Relaxed point defects in WOsRu2 (Cmcm)

Each is one defect in a periodic cell, named by the atoms that it adds and removes. Nearby atoms may have rearranged, and its site needn't be the most stable one. Unless it was free, the lattice is the bulk crystal's, which may come from another functional.

One W vacancy (Os12Ru24W11), relaxed in r2SCAN:
47
Lattice="0 9.4785 0 -8.2431 -4.7392 0 -2.7477 4.7392 8.7133" pbc="T T T"
Os -5.483 -1.556 1.076
Ru -6.847 0.81 1.104
Ru -4.123 0.815 1.093
Ru -1.342 0.834 1.078
Os -8.243 3.167 1.089
W -5.498 3.163 1.113
Os -2.76 3.183 1.102
Ru -1.396 5.549 1.074
Ru -6.901 5.573 1.1
Ru -4.121 5.554 1.085
W -2.745 7.903 1.065
Ru -6.919 -0.865 3.207
Ru -1.32 3.886 3.212
Os -8.249 6.384 3.235
W -8.242 1.578 3.256
Os -5.484 1.579 3.27
W -2.754 1.58 3.28
Ru -6.879 3.928 3.268
Ru -4.12 3.951 3.271
W -5.49 6.313 3.272
Os -2.749 6.312 3.262
Ru -4.127 8.684 3.264
Ru -1.367 8.674 3.26
W -2.747 7.897 5.314
Ru -9.641 0.795 5.443
Ru -6.861 0.789 5.398
W -5.495 3.157 5.446
Os -2.733 3.172 5.411
Ru -9.593 5.534 5.448
Ru -6.891 5.555 5.402
Os -5.495 7.923 5.446
Os -8.257 3.172 5.481
Ru -4.099 5.555 5.49
Ru -4.13 10.267 5.494
W -8.244 7.897 5.578
W -8.237 1.58 7.612
Ru -4.111 3.928 7.624
Ru -6.871 3.951 7.62
Os -8.242 6.312 7.63
W -5.501 6.313 7.62
Ru -9.624 8.674 7.631
Ru -6.863 8.684 7.628
Os -5.507 11.057 7.622
W -2.749 11.057 7.635
Ru -9.671 3.886 7.679
Os -2.742 6.384 7.656
Ru -4.072 8.613 7.684

One Ru vacancy (Os12Ru23W12), relaxed in r2SCAN:
47
Lattice="0 9.4785 0 -8.2431 -4.7392 0 -2.7477 4.7392 8.7133" pbc="T T T"
W -8.25 -1.591 1.087
Os -5.484 -1.583 1.094
Ru -6.854 0.809 1.089
Ru -4.118 0.796 1.104
Ru -1.314 0.819 1.088
W -5.499 3.131 1.089
Os -8.235 3.166 1.088
Os -2.736 3.163 1.089
Ru -4.124 5.549 1.09
Ru -1.385 5.548 1.077
W -2.761 7.89 1.091
Ru -6.888 3.98 3.231
Ru -6.859 -0.815 3.262
W -8.25 1.568 3.271
Os -5.493 1.569 3.272
W -2.761 1.581 3.275
Ru -4.116 3.942 3.271
Ru -1.384 3.937 3.267
Os -8.236 6.295 3.268
W -5.514 6.309 3.279
Os -2.747 6.315 3.262
Ru -4.13 8.667 3.278
Ru -1.365 8.671 3.251
Ru -9.628 0.808 5.422
Os -8.228 3.167 5.435
W -5.503 3.169 5.43
Ru -9.601 5.552 5.432
Ru -4.112 5.564 5.448
W -8.252 7.898 5.445
Os -5.496 7.903 5.441
Ru -4.135 10.29 5.449
Ru -6.866 0.81 5.458
Os -2.74 3.173 5.461
Ru -6.882 5.549 5.47
W -2.746 7.897 5.464
W -8.263 1.575 7.607
Ru -9.602 3.925 7.62
Ru -6.88 3.93 7.621
Ru -4.113 3.931 7.629
Os -8.24 6.311 7.628
W -5.513 6.317 7.624
Os -2.743 6.291 7.624
Ru -6.868 8.683 7.642
Ru -4.133 8.674 7.626
W -2.75 11.049 7.621
Os -5.493 11.057 7.62
Ru -9.633 8.719 7.66

One Os vacancy (Os11Ru24W12), relaxed in r2SCAN:
47
Lattice="0 9.4785 0 -8.2431 -4.7392 0 -2.7477 4.7392 8.7133" pbc="T T T"
W -8.243 -1.557 1.089
Os -5.508 -1.572 1.106
Ru -6.885 0.825 1.091
Ru -4.13 0.807 1.091
Ru -1.373 0.794 1.084
W -5.452 3.197 1.091
Os -2.735 3.167 1.073
Ru -6.87 5.534 1.095
Ru -4.113 5.546 1.088
Ru -1.358 5.564 1.087
W -2.791 7.936 1.087
Os -5.51 1.581 3.248
Ru -6.905 3.921 3.241
Os -8.241 6.313 3.249
Ru -1.33 8.661 3.228
Ru -6.861 -0.809 3.277
W -8.246 1.586 3.312
W -2.758 1.595 3.277
Ru -4.1 3.94 3.264
Ru -1.384 3.933 3.265
W -5.481 6.327 3.273
Os -2.737 6.313 3.274
Ru -4.14 8.682 3.271
Ru -6.862 0.804 5.436
W -5.495 3.17 5.446
Os -2.749 3.158 5.424
Ru -9.62 5.52 5.425
Ru -6.88 5.531 5.42
Os -5.495 7.9 5.446
W -2.737 7.899 5.418
Ru -9.614 0.781 5.467
Os -8.242 3.158 5.467
Ru -4.11 5.531 5.471
W -8.254 7.899 5.474
Ru -4.129 10.282 5.455
W -8.232 1.595 7.615
Ru -9.607 3.933 7.627
Ru -6.891 3.94 7.628
Os -8.254 6.313 7.617
W -5.51 6.327 7.618
Os -2.75 6.313 7.642
Ru -6.851 8.682 7.62
Ru -4.13 8.669 7.615
Os -5.481 11.059 7.643
W -2.744 11.065 7.579
Ru -4.086 3.921 7.651
Ru -9.661 8.661 7.664
